Relaxed structures: Rh(001) on YAlO3(010) (orthorhombic perovskite structure)

The metal film is strained to fit the substrate, and the learned potential PET-MAD placed it. DFT then relaxed the substrate's upper half and the film's two nearest planes, with the rest of the film rigid.

The substrate's slab alone (32 Al, 96 O and 32 Y atoms), relaxed in r2SCAN+rVV10:
160
Lattice="0 10.6209 0 -10.337 -5.3105 0 0 0 33.3899" pbc="T T F"
O -7.726 0.68 5.5
O -2.558 0.68 5.5
O -7.726 5.991 5.5
O -2.558 5.991 5.5
Al -7.476 -3.01 5.73
Al -7.476 2.301 5.73
Al -2.308 2.301 5.73
Al -2.308 7.611 5.73
O -6.074 -2.1 5.828
O -6.074 3.211 5.828
O -0.906 3.211 5.828
O -0.906 8.521 5.828
O -8.218 -2.514 7.29
O -8.218 2.796 7.29
O -3.049 2.796 7.29
O -3.049 8.107 7.29
Y -7.723 -0.29 7.372
Y -2.554 -0.29 7.372
Y -7.723 5.021 7.372
Y -2.554 5.021 7.372
O -9.908 0.174 7.537
O -4.74 0.174 7.537
O -9.908 5.485 7.537
O -4.74 5.485 7.537
Y -10.327 -2.926 7.584
Y -10.327 2.385 7.584
Y -5.159 2.385 7.584
Y -5.159 7.695 7.584
O -6.272 -1.572 9.005
O -6.75 1.106 8.958
O -1.581 1.106 8.958
O -6.272 3.738 9.005
O -1.103 3.738 9.005
O -6.75 6.417 8.958
O -1.581 6.417 8.958
O -1.103 9.049 9.005
Al -5.183 -0.009 9.292
Al -5.183 5.301 9.292
Al -0.015 5.301 9.292
Al -0.015 10.612 9.292
Al -7.742 -2.65 9.37
Al -7.742 2.661 9.37
Al -2.574 2.661 9.37
Al -2.574 7.971 9.37
O -8.843 -1.145 9.636
O -3.675 -1.145 9.636
O -8.843 4.165 9.636
O -3.675 4.165 9.636
O -9.265 -3.738 9.689
O -9.265 1.573 9.689
O -4.096 1.573 9.689
O -4.096 6.883 9.689
Y -7.829 0.27 11.145
Y -2.66 0.27 11.145
Y -7.829 5.581 11.145
Y -2.66 5.581 11.145
O -7.311 -2.773 11.182
Y -10.275 -2.375 11.189
Y -5.107 -2.375 11.189
O -5.605 -0.106 11.152
O -0.437 -0.106 11.152
O -7.311 2.537 11.182
O -2.142 2.537 11.182
Y -10.275 2.935 11.189
Y -5.107 2.936 11.189
O -5.605 5.204 11.152
O -0.437 5.204 11.152
O -2.142 7.848 11.182
O -9.27 -3.753 12.687
O -8.82 -1.098 12.687
O -3.651 -1.098 12.687
O -9.27 1.557 12.687
O -4.102 1.557 12.687
O -8.82 4.212 12.687
O -3.651 4.212 12.687
O -4.102 6.868 12.687
Al -7.753 -2.655 13.011
Al -5.168 0 13.011
Al 0 0 13.011
Al -7.753 2.655 13.011
Al -2.584 2.655 13.011
Al -5.168 5.311 13.011
Al 0 5.311 13.011
Al -2.584 7.966 13.011
O -6.238 -1.552 13.35
O -6.697 1.097 13.343
O -1.509 1.106 13.332
O -6.241 3.762 13.34
O -6.682 6.409 13.338
O -1.501 6.41 13.318
O -1.064 9.062 13.332
O -1.062 3.752 13.352
Y -2.485 -0.309 14.794
O -4.705 0.117 14.776
Y -2.471 5.048 14.826
O -4.674 5.437 14.808
O -8.173 -2.539 14.888
Y -7.74 -0.284 14.87
O -9.927 0.121 14.871
Y -5.273 2.399 14.872
Y -0.076 2.371 14.914
O -8.192 2.77 14.911
O -3.066 2.816 14.884
Y -7.703 5.043 14.87
O -9.9 5.397 14.868
Y -5.25 7.713 14.876
Y -0.044 7.702 14.88
O -3.014 8.013 14.854
O -6.671 1.044 16.327
O -1.561 1.098 16.285
O -6.275 3.831 16.342
O -6.618 6.428 16.269
O -1.096 9.09 16.317
O -1.123 3.796 16.399
O -1.511 6.405 16.395
O -6.26 -1.473 16.515
Al -5.136 0.003 16.491
Al -5.176 5.281 16.526
Al -10.331 -0.002 16.72
Al -2.67 2.685 16.745
Al -10.321 5.275 16.709
Al -2.568 7.971 16.708
Al -7.748 -2.736 16.787
Al -7.693 2.683 16.841
O -3.73 -1.138 16.867
O -9.32 -3.764 17.031
O -4.215 1.517 17.04
O -8.857 -1.094 17.069
O -3.784 4.238 17.136
O -4.195 6.806 17.114
O -9.263 1.507 17.161
O -8.817 4.199 17.235
Y -2.665 0.221 18.232
O -7.26 -2.934 18.529
O -0.566 -0.083 18.459
Y -7.697 0.257 18.546
O -7.066 2.312 18.522
O -2.253 2.427 18.504
Y -2.69 5.68 18.488
O -2.206 7.906 18.519
Y -10.334 -2.418 18.577
Y -5.15 -2.386 18.635
Y -10.273 2.942 18.74
O -0.635 5.122 18.737
Y -5.006 2.982 19.032
Y -8.225 5.653 19.074
O -4.76 -0.308 19.349
O -6.27 4.871 19.644
O -8.83 -1.085 19.949
O -3.66 4.663 20.107
O -9.874 -3.683 20.207
Al -10.005 0.076 20.176
O -9.461 1.622 20.228
Al -0.502 0.205 20.296
O -9.591 4.316 20.352
Al -4.998 5.636 20.489
O -4.77 7.284 20.478
O -2.276 0.143 20.59
Al -3.979 0.496 20.706
O -4.722 1.968 20.89

The strained film alone (60 Rh atoms), relaxed in r2SCAN+rVV10:
60
Lattice="0 10.6209 0 -10.337 -5.3105 0 0 0 33.3899" pbc="T T F"
Rh -9.042 -4.132 21.948
Rh -6.571 7.201 21.944
Rh -4.087 7.625 21.927
Rh -1.173 0.475 21.972
Rh -8.278 -1.462 22.247
Rh -0.616 3.115 22.248
Rh -9.624 3.844 22.246
Rh -1.821 8.451 22.219
Rh -5.602 -0.809 22.257
Rh -8.933 1.161 22.272
Rh -6.189 1.85 22.276
Rh -3.362 2.52 22.282
Rh -6.919 4.521 22.25
Rh -4.111 5.096 22.262
Rh -1.322 5.762 22.275
Rh -4.483 0.95 24.017
Rh -7.898 2.775 24.037
Rh -5.149 3.46 24.028
Rh -2.384 4.162 24.043
Rh -3.737 -1.476 24.055
Rh -9.982 -0.429 24.058
Rh -7.232 0.282 24.06
Rh -1.728 1.681 24.121
Rh -8.565 5.251 24.142
Rh -5.813 5.963 24.093
Rh -3.041 6.664 24.085
Rh -0.285 7.376 24.055
Rh -9.301 -2.909 24.158
Rh -6.581 -2.207 24.157
Rh -0.98 9.86 24.156
Rh -10.312 -4.496 25.941
Rh -7.555 -3.788 25.941
Rh -8.244 -1.31 25.941
Rh -5.488 -0.602 25.941
Rh -2.731 0.106 25.941
Rh -8.933 1.168 25.941
Rh -6.177 1.876 25.941
Rh -3.42 2.584 25.941
Rh -0.664 3.292 25.941
Rh -9.623 3.646 25.941
Rh -6.866 4.354 25.941
Rh -4.109 5.062 25.941
Rh -1.353 5.771 25.941
Rh -4.799 7.541 25.941
Rh -2.042 8.249 25.941
Rh -9.278 -2.903 27.835
Rh -6.521 -2.195 27.835
Rh -3.765 -1.487 27.835
Rh -9.967 -0.425 27.835
Rh -7.211 0.283 27.835
Rh -4.454 0.991 27.835
Rh -1.698 1.699 27.835
Rh -7.9 2.761 27.835
Rh -5.143 3.469 27.835
Rh -2.387 4.177 27.835
Rh -8.589 5.24 27.835
Rh -5.832 5.948 27.835
Rh -3.076 6.656 27.835
Rh -0.319 7.364 27.835
Rh -1.008 9.842 27.835

The substrate's slab alone (32 Al, 96 O and 32 Y atoms), relaxed in r2SCAN+rVV10:
160
Lattice="0 10.6209 0 -10.337 -5.3105 0 0 0 33.3899" pbc="T T F"
O -7.726 0.68 5.5
O -2.558 0.68 5.5
O -7.726 5.991 5.5
O -2.558 5.991 5.5
Al -7.476 -3.01 5.73
Al -7.476 2.301 5.73
Al -2.308 2.301 5.73
Al -2.308 7.611 5.73
O -6.074 -2.1 5.828
O -6.074 3.211 5.828
O -0.906 3.211 5.828
O -0.906 8.521 5.828
O -8.218 -2.514 7.29
O -8.218 2.796 7.29
O -3.049 2.796 7.29
O -3.049 8.107 7.29
Y -7.723 -0.29 7.372
Y -2.554 -0.29 7.372
Y -7.723 5.021 7.372
Y -2.554 5.021 7.372
O -9.908 0.174 7.537
O -4.74 0.174 7.537
O -9.908 5.485 7.537
O -4.74 5.485 7.537
Y -10.327 -2.926 7.584
Y -10.327 2.385 7.584
Y -5.159 2.385 7.584
Y -5.159 7.695 7.584
O -6.272 -1.572 9.005
O -6.75 1.106 8.958
O -1.581 1.106 8.958
O -6.272 3.738 9.005
O -1.103 3.738 9.005
O -6.75 6.417 8.958
O -1.581 6.417 8.958
O -1.103 9.049 9.005
Al -5.183 -0.009 9.292
Al -5.183 5.301 9.292
Al -0.015 5.301 9.292
Al -0.015 10.612 9.292
Al -7.742 -2.65 9.37
Al -7.742 2.661 9.37
Al -2.574 2.661 9.37
Al -2.574 7.971 9.37
O -8.843 -1.145 9.636
O -3.675 -1.145 9.636
O -8.843 4.165 9.636
O -3.675 4.165 9.636
O -9.265 -3.738 9.689
O -9.265 1.573 9.689
O -4.096 1.573 9.689
O -4.096 6.883 9.689
Y -7.829 0.27 11.145
Y -2.66 0.27 11.145
Y -7.829 5.581 11.145
Y -2.66 5.581 11.145
O -7.311 -2.773 11.182
Y -10.275 -2.375 11.189
Y -5.107 -2.375 11.189
O -5.605 -0.106 11.152
O -0.437 -0.106 11.152
O -7.311 2.537 11.182
O -2.142 2.537 11.182
Y -10.275 2.935 11.189
Y -5.107 2.936 11.189
O -5.605 5.204 11.152
O -0.437 5.204 11.152
O -2.142 7.848 11.182
O -9.27 -3.753 12.687
O -8.82 -1.098 12.687
O -3.651 -1.098 12.687
O -9.27 1.557 12.687
O -4.102 1.557 12.687
O -8.82 4.212 12.687
O -3.651 4.212 12.687
O -4.102 6.868 12.687
Al -7.753 -2.655 13.011
Al -5.168 0 13.011
Al 0 0 13.011
Al -7.753 2.655 13.011
Al -2.584 2.655 13.011
Al -5.168 5.311 13.011
Al 0 5.311 13.011
Al -2.584 7.966 13.011
O -6.236 -1.557 13.334
O -6.686 1.098 13.334
O -1.517 1.098 13.334
O -6.236 3.753 13.334
O -1.067 3.753 13.334
O -6.686 6.409 13.334
O -1.517 6.409 13.334
O -1.067 9.064 13.334
Y -7.691 -0.282 14.831
Y -2.523 -0.282 14.831
O -9.895 0.116 14.837
O -4.726 0.116 14.837
Y -7.691 5.028 14.831
Y -2.523 5.028 14.831
O -9.895 5.427 14.837
O -4.726 5.427 14.837
O -8.19 -2.551 14.868
Y -5.244 2.383 14.874
Y -0.076 2.383 14.874
O -8.19 2.76 14.868
O -3.021 2.76 14.868
Y -5.244 7.694 14.874
Y -0.076 7.694 14.874
O -3.021 8.07 14.868
O -6.681 1.08 16.329
O -1.513 1.08 16.329
O -6.681 6.39 16.329
O -1.513 6.39 16.329
O -6.259 -1.513 16.382
O -6.259 3.798 16.382
O -1.091 3.798 16.382
O -1.091 9.108 16.382
Al -10.327 -0.008 16.648
Al -5.159 -0.008 16.648
Al -10.327 5.302 16.648
Al -5.159 5.302 16.648
Al -7.767 -2.649 16.726
Al -7.767 2.661 16.726
Al -2.598 2.661 16.726
Al -2.598 7.972 16.726
O -8.857 -1.086 17.013
O -3.688 -1.086 17.013
O -8.857 4.224 17.013
O -3.688 4.224 17.013
O -9.334 -3.765 17.061
O -9.334 1.546 17.061
O -4.165 1.546 17.061
O -4.165 6.856 17.061
Y -7.744 0.266 18.434
Y -2.576 0.266 18.434
Y -7.744 5.576 18.434
Y -2.576 5.576 18.434
O -7.323 -2.834 18.48
O -7.323 2.477 18.48
O -2.155 2.477 18.48
O -2.155 7.787 18.48
Y -10.304 -2.37 18.648
Y -5.136 -2.37 18.648
Y -10.304 2.94 18.648
Y -5.136 2.94 18.648
O -5.635 -0.145 18.727
O -0.466 -0.145 18.727
O -5.635 5.165 18.727
O -0.466 5.165 18.727
O -8.662 -0.568 20.184
O -3.494 -0.568 20.184
O -8.662 4.742 20.184
O -3.494 4.742 20.184
Al -10.061 -4.964 20.286
Al -10.061 0.347 20.286
Al -4.892 0.347 20.286
Al -4.892 5.657 20.286
O -10.306 -3.344 20.517
O -10.306 1.967 20.517
O -5.138 1.967 20.517
O -5.138 7.277 20.517

The strained film alone (60 Rh atoms), relaxed in r2SCAN+rVV10:
60
Lattice="0 10.6209 0 -10.337 -5.3105 0 0 0 33.3899" pbc="T T F"
Rh -10.227 -4.549 22.878
Rh -8.16 -1.363 22.878
Rh -5.404 -0.655 22.878
Rh -2.647 0.053 22.878
Rh -8.849 1.116 22.878
Rh -6.093 1.824 22.878
Rh -3.336 2.532 22.878
Rh -0.58 3.24 22.878
Rh -9.538 3.594 22.878
Rh -6.782 4.302 22.878
Rh -4.025 5.01 22.878
Rh -1.269 5.718 22.878
Rh -7.471 6.78 22.878
Rh -4.714 7.488 22.878
Rh -1.958 8.196 22.878
Rh -9.193 -2.956 24.681
Rh -6.436 -2.248 24.681
Rh -3.68 -1.54 24.681
Rh -9.882 -0.477 24.681
Rh -7.125 0.231 24.681
Rh -4.369 0.939 24.681
Rh -1.612 1.647 24.681
Rh -7.814 2.709 24.681
Rh -5.058 3.417 24.681
Rh -2.301 4.125 24.681
Rh -8.503 5.187 24.681
Rh -5.747 5.895 24.681
Rh -2.99 6.603 24.681
Rh -0.234 7.311 24.681
Rh -0.923 9.789 24.681
Rh -10.227 -4.549 26.556
Rh -8.159 -1.363 26.556
Rh -5.403 -0.655 26.556
Rh -2.646 0.054 26.556
Rh -8.849 1.116 26.556
Rh -6.092 1.824 26.556
Rh -3.336 2.532 26.556
Rh -0.579 3.24 26.556
Rh -9.538 3.594 26.556
Rh -6.781 4.302 26.556
Rh -4.025 5.01 26.556
Rh -1.268 5.718 26.556
Rh -7.47 6.78 26.556
Rh -4.714 7.488 26.556
Rh -1.957 8.196 26.556
Rh -9.193 -2.956 28.45
Rh -6.437 -2.248 28.45
Rh -3.68 -1.54 28.45
Rh -9.882 -0.478 28.45
Rh -7.126 0.231 28.45
Rh -4.369 0.939 28.45
Rh -1.613 1.647 28.45
Rh -7.815 2.709 28.45
Rh -5.058 3.417 28.45
Rh -2.302 4.125 28.45
Rh -8.504 5.187 28.45
Rh -5.748 5.895 28.45
Rh -2.991 6.603 28.45
Rh -0.235 7.311 28.45
Rh -0.924 9.789 28.45
